Relaxed crystal structures

AgSb2S3Cl (P21/m), relaxed in r2SCAN:
{"group": "P2_1/m", "cell": {"a": 7.799, "b": 3.916, "c": 10.746, "beta": 100.74}, "sites": [["Ag", "2e", 0.0692, 0.25, 0.4017], ["Sb", "2e", 0.1883, 0.25, 0.9427], ["Sb", "2e", 0.568, 0.25, 0.3556], ["S", "2e", 0.0315, 0.25, 0.1375], ["S", "2e", 0.1922, 0.25, 0.6549], ["S", "2e", 0.6689, 0.25, 0.5871], ["Cl", "2e", 0.6152, 0.25, 0.9016]]}

Bi3SbTe6 (P21/m), relaxed in r2SCAN:
{"group": "P2_1/m", "cell": {"a": 13.143, "b": 4.373, "c": 13.614, "beta": 108.61}, "sites": [["Bi", "2e", 0.056, 0.25, 0.3336], ["Bi", "2e", 0.4259, 0.25, 0.8587], ["Bi", "2e", 0.6486, 0.25, 0.5616], ["Sb", "2e", 0.8176, 0.25, 0.0382], ["Te", "2e", 0.0278, 0.25, 0.8819], ["Te", "2e", 0.2469, 0.25, 0.2682], ["Te", "2e", 0.3883, 0.25, 0.064], ["Te", "2e", 0.4346, 0.25, 0.6113], ["Te", "2e", 0.7514, 0.25, 0.2163], ["Te", "2e", 0.8693, 0.25, 0.5107]]}

Bi3SbTe6 (R3m), relaxed in r2SCAN:
{"group": "R3m", "cell": {"a": 4.389, "c": 64.583}, "sites": [["Te", "3a", 0, 0, 0], ["Te", "3a", 0, 0, 0.5018], ["Sb", "3a", 0, 0, 0.1987], ["Bi", "3a", 0, 0, 0.3014], ["Bi", "3a", 0, 0, 0.6987], ["Bi", "3a", 0, 0, 0.8031], ["Te", "3a", 0, 0, 0.1097], ["Te", "3a", 0, 0, 0.3919], ["Te", "3a", 0, 0, 0.6081], ["Te", "3a", 0, 0, 0.8909]]}

Ba4SbCl5 (Immm), relaxed in r2SCAN:
{"group": "Immm", "cell": {"a": 4.929, "b": 8.792, "c": 17.68}, "sites": [["Ba", "4g", 0, 0.24, 0], ["Ba", "4i", 0, 0, 0.3046], ["Sb", "2c", 0.5, 0.5, 0], ["Cl", "2b", 0, 0.5, 0.5], ["Cl", "8l", 0, 0.2683, 0.1764]]}

Ba4SbCl5 (Pmn21), relaxed in r2SCAN:
{"group": "Pmn2_1", "cell": {"a": 4.77, "b": 13.937, "c": 10.198}, "sites": [["Ba", "2a", 0, 0.7579, 0.311], ["Ba", "2a", 0, 0.2432, 0.2491], ["Ba", "2a", 0, 0.0373, 0.5535], ["Ba", "2a", 0, 0.5314, 1.0244], ["Sb", "2a", 0, 0.7886, 0.9814], ["Cl", "2a", 0, 0.3794, 0.7528], ["Cl", "2a", 0, 0.6413, 0.5768], ["Cl", "2a", 0, 0.1389, 0.9669], ["Cl", "2a", 0, 0.995, 0.259], ["Cl", "2a", 0, 0.4517, 0.3313]]}

Ba4TeSCl4 (Pmn21), no spin, relaxed in r2SCAN:
{"group": "Pmn2_1", "cell": {"a": 4.609, "b": 12.211, "c": 12.242}, "sites": [["Ba", "2a", 0, 0.738, 0.311], ["Ba", "2a", 0, 0.25, 0.1878], ["Ba", "2a", 0, 0.0701, 0.5352], ["Ba", "2a", 0, 0.5771, 1.0096], ["Te", "2a", 0, 0.8134, 0.8695], ["S", "2a", 0, 0.3013, 0.6451], ["Cl", "2a", 0, 0.6256, 0.5537], ["Cl", "2a", 0, 0.1404, 0.9562], ["Cl", "2a", 0, 0.972, 0.2028], ["Cl", "2a", 0, 0.4753, 0.3123]]}
